Relaxed structures: Zn0.5625Mg0.4375S0.6875Se0.3125/Al0.3125Ga0.6875P0.6875Sb0.3125 on Ge(110)

Each layer is strained to the substrate's lattice, and an alloy is one quasirandom cell.

A superlattice of the two layers (Al10Ga22Mg14P22S22Sb10Se10Zn18), relaxed in r2SCAN:
128
Lattice="7.9903 0 0 0 11.3 0 0 0 31.628" pbc="T T T"
Zn 4.028 0.099 0.917
Zn 7.956 0.108 0.926
S 1.934 4.003 0.995
Se 6.051 4.056 1.049
Zn 0.086 5.504 1.024
Se 1.999 9.995 1.007
S 5.988 9.995 1.019
Mg 3.903 5.49 1.141
S 3.997 1.36 2.907
Zn 1.971 2.604 2.915
Zn 2.031 8.42 2.914
Zn 5.963 8.458 2.893
S 7.98 1.293 2.98
Zn 6.011 2.584 2.996
Se -0.001 7.033 2.953
S 4.001 7.11 2.98
S 2.021 4.026 4.803
S 5.966 4.019 4.835
Mg 4.008 5.492 4.822
S 1.942 9.848 4.776
Zn 7.979 11.149 4.846
Mg 4 11.161 4.836
Mg 7.978 5.382 4.867
S 6.047 9.789 4.85
S 0 1.168 6.816
Mg 1.981 2.623 6.829
Mg 6 2.577 6.791
Se 4.043 7.025 6.838
Mg 1.965 8.46 6.762
Zn 6.018 8.481 6.826
S 3.986 1.229 6.856
Se 7.935 6.941 6.867
S 1.942 4.078 8.818
Se 6.017 4.087 8.841
Zn 0.041 5.481 8.82
S 5.985 9.853 8.762
Zn 4.064 11.238 8.802
Zn 7.923 11.213 8.818
Mg 3.917 5.564 8.901
Se 2.007 9.892 8.857
S 3.998 1.327 10.693
Zn 1.978 2.61 10.674
Se 7.986 7.041 10.696
Zn 5.955 8.458 10.665
S 7.979 1.271 10.757
Zn 6.004 2.583 10.76
S 4 7.107 10.797
Zn 2.033 8.419 10.807
S 2.019 4.01 12.555
S 5.973 3.987 12.618
Mg 7.981 5.347 12.578
Mg 4.007 5.442 12.603
S 6.044 9.792 12.602
S 1.945 9.837 12.674
Zn 7.987 11.148 12.657
Mg 3.997 11.175 12.678
Zn 6.005 8.398 14.527
S 0.038 1.268 14.646
Se 7.964 6.89 14.591
S 3.966 1.325 14.671
Mg 5.987 2.7 14.682
Mg 2.011 2.772 14.66
Se 4.009 6.937 14.669
Mg 1.971 8.494 14.715
P 5.957 4.269 16.642
Sb 5.994 9.942 16.581
Al 0.149 0.121 16.688
Ga 3.892 0.118 16.723
P 2.022 4.284 16.693
Ga 7.974 5.519 16.664
P 2.027 10.043 16.686
Ga 3.997 5.643 16.8
Al 5.999 2.787 18.473
P 0.044 1.529 18.589
P 3.967 1.537 18.611
Ga 2.005 2.917 18.636
Sb 0.038 7.21 18.611
P 3.924 7.201 18.632
Al 2.128 8.778 18.669
Ga 5.843 8.59 18.788
Ga 3.831 5.732 20.484
Al 0.015 0.188 20.596
Ga 3.987 0.214 20.633
P 2.042 4.211 20.621
Sb 5.971 4.257 20.608
Ga 0.183 5.595 20.595
P 2.02 10.147 20.641
P 5.972 10.156 20.591
Al 5.992 8.744 22.467
P 0.042 1.538 22.624
P 3.968 1.537 22.643
Ga 2.031 2.928 22.641
Sb 0.047 7.17 22.615
Sb 3.951 7.18 22.614
Ga 2.004 8.862 22.655
Ga 5.976 2.818 22.753
Al 0.159 0.253 24.639
Ga 3.87 0.255 24.629
Ga 7.985 5.53 24.637
P 2.023 10.125 24.647
P 5.967 4.24 24.652
P 2.02 4.255 24.666
Ga 3.991 5.655 24.738
Sb 5.987 10.078 24.706
Al 5.999 2.77 26.492
P 0.055 1.548 26.611
P 3.955 1.549 26.611
Sb 0.045 7.158 26.648
P 3.926 7.161 26.62
Al 2.13 8.737 26.585
Ga 2.007 2.929 26.664
Ga 5.849 8.548 26.829
Ga 3.845 5.785 28.535
P 2.019 10.135 28.538
Al 0.003 0.144 28.55
Ga 3.992 0.188 28.586
Sb 5.966 4.28 28.602
P 5.971 10.123 28.644
P 2.038 4.247 28.66
Ga 0.162 5.633 28.699
Ga 2.004 2.764 30.546
Ga 1.998 8.774 30.474
P 0.016 1.412 30.588
P 3.978 1.425 30.623
Ga 5.988 2.675 30.613
Al 5.982 8.831 30.629
Sb 0.003 7.194 30.73
Sb 3.986 7.207 30.673
